Relaxed point defects in InOBr (Pmmn)

Each is one defect in a periodic cell, named by the atoms that it adds and removes. Nearby atoms may have rearranged, and its site needn't be the most stable one. Unless it was free, the lattice is the bulk crystal's, which may come from another functional.

Zn in place of one In atom (Br16In15O16Zn, charge -1), loosely relaxed in r2SCAN+rVV10:
48
Lattice="7.2646 8.1075 0 7.2646 -8.1075 0 7.2646 0 -8.6554" pbc="T T T"
O 11.798 -5.059 -8.315
O 15.442 -5.119 -8.336
O 8.176 -0.962 -8.337
O 11.819 -1.023 -8.313
O 15.44 -1.029 -8.295
O 19.064 -1.021 -8.314
O 11.817 3.049 -8.312
O 15.441 3.056 -8.296
Zn 8.176 1.014 -7.798
In 15.441 -3.096 -7.676
In 11.809 -3.041 -7.665
In 11.81 5.069 -7.665
In 15.441 5.123 -7.676
In 11.755 1.013 -7.649
In 15.44 1.014 -7.636
In 19.127 1.013 -7.647
Br 6.415 1.024 -5.794
Br 9.944 1.016 -5.802
Br 9.992 -3.039 -5.713
Br 13.624 -3.021 -5.715
Br 13.609 1.032 -5.7
Br 17.264 1.022 -5.701
Br 9.993 5.079 -5.716
Br 13.626 5.078 -5.714
Br 8.176 -5.032 -2.967
Br 15.45 -1.067 -2.967
Br 11.824 -5.066 -2.932
Br 4.551 -1.036 -2.932
Br 8.183 -0.991 -2.926
Br 11.784 -1.035 -2.934
Br 8.169 2.995 -2.924
Br 11.8 3.035 -2.935
In 6.379 -5.092 -0.984
In 9.975 -5.091 -0.984
In 2.71 -0.99 -0.983
In 6.36 -1.012 -0.971
In 9.991 -1.011 -0.968
In 13.643 -0.989 -0.986
In 6.359 3.038 -0.968
In 9.991 3.037 -0.972
O 2.766 1.013 -0.392
O 13.591 1.013 -0.388
O 6.363 -3.051 -0.343
O 9.99 -3.05 -0.342
O 6.361 1.013 -0.306
O 9.991 1.013 -0.306
O 6.363 5.077 -0.343
O 9.99 5.076 -0.343

Zn in place of one In atom (Br16In15O16Zn, charge +1, atomic moments summing to 1.7 μB), loosely relaxed in r2SCAN+rVV10:
48
Lattice="7.2646 8.1075 0 7.2646 -8.1075 0 7.2646 0 -8.6554" pbc="T T T"
O 15.444 -5.143 -8.357
O 8.18 -0.936 -8.362
O 11.816 -5.067 -8.33
O 11.802 -1.015 -8.334
O 15.441 -1.021 -8.27
O 19.081 -1.013 -8.332
O 11.801 3.043 -8.332
O 15.441 3.049 -8.267
Zn 8.182 1.013 -7.993
In 11.773 1.014 -7.682
In 19.106 1.013 -7.675
In 15.442 -3.078 -7.629
In 11.809 -3.04 -7.639
In 15.438 1.013 -7.619
In 11.809 5.069 -7.64
In 15.442 5.108 -7.631
Br 6.54 1.021 -5.775
Br 9.781 1.018 -5.804
Br 13.622 -3.065 -5.701
Br 9.997 -2.995 -5.699
Br 13.526 1.022 -5.678
Br 17.343 1.018 -5.674
Br 9.995 5.036 -5.701
Br 13.621 5.118 -5.699
Br 8.167 -5.038 -2.959
Br 15.438 -1.051 -2.962
Br 11.848 -5.093 -2.94
Br 4.58 -1.03 -2.942
Br 8.173 -1.009 -2.916
Br 11.783 -1.019 -2.938
Br 8.166 3.034 -2.913
Br 11.793 3.01 -2.934
In 6.352 -5.056 -1.028
In 10.004 -5.053 -1.035
In 2.74 -1.028 -1.036
In 6.379 -1.013 -0.967
In 9.974 -1.011 -0.967
In 13.616 -1.025 -1.031
In 6.379 3.04 -0.964
In 9.974 3.038 -0.966
O 2.705 1.014 -0.379
O 13.658 1.013 -0.362
O 6.383 -3.054 -0.308
O 9.972 -3.052 -0.31
O 6.364 1.014 -0.293
O 9.988 1.014 -0.288
O 6.383 5.081 -0.309
O 9.972 5.079 -0.309

Zn in place of one In atom (Br16In15O16Zn, atomic moments summing to 0.8 μB), loosely relaxed in r2SCAN+rVV10:
48
Lattice="7.2646 8.1075 0 7.2646 -8.1075 0 7.2646 0 -8.6554" pbc="T T T"
O 15.45 -5.096 -8.351
O 8.184 -0.967 -8.351
O 11.818 -5.062 -8.318
O 11.813 -1.013 -8.32
O 15.444 -1.013 -8.296
O 19.084 -1.007 -8.32
O 11.814 3.053 -8.321
O 15.443 3.055 -8.294
Zn 8.184 1.024 -7.926
In 15.449 -3.075 -7.669
In 11.815 -3.035 -7.656
In 11.76 1.02 -7.709
In 15.436 1.021 -7.652
In 19.119 1.019 -7.677
In 11.816 5.076 -7.656
In 15.449 5.12 -7.67
Br 9.809 1.018 -5.797
Br 9.994 -3.024 -5.707
Br 13.64 -3.03 -5.708
Br 6.452 1.035 -5.733
Br 13.544 1.037 -5.699
Br 17.299 1.02 -5.688
Br 9.994 5.067 -5.708
Br 13.641 5.104 -5.707
Br 8.173 -5.036 -2.984
Br 15.435 -1.053 -2.982
Br 11.833 -5.061 -2.947
Br 4.572 -1.026 -2.945
Br 8.175 -1.002 -2.927
Br 11.815 -0.996 -2.941
Br 8.178 3.019 -2.928
Br 11.815 3.021 -2.94
In 6.386 -5.061 -0.992
In 9.983 -5.067 -1.002
In 2.718 -1.002 -1.001
In 6.365 -1.01 -0.976
In 9.996 -1.007 -0.972
In 13.651 -1.006 -0.993
In 6.367 3.048 -0.978
In 9.995 3.046 -0.971
O 2.752 1.02 -0.404
O 13.638 1.021 -0.363
O 6.368 -3.038 -0.332
O 9.999 -3.037 -0.334
O 6.365 1.02 -0.32
O 9.996 1.019 -0.304
O 6.368 5.076 -0.334
O 9.999 5.075 -0.335
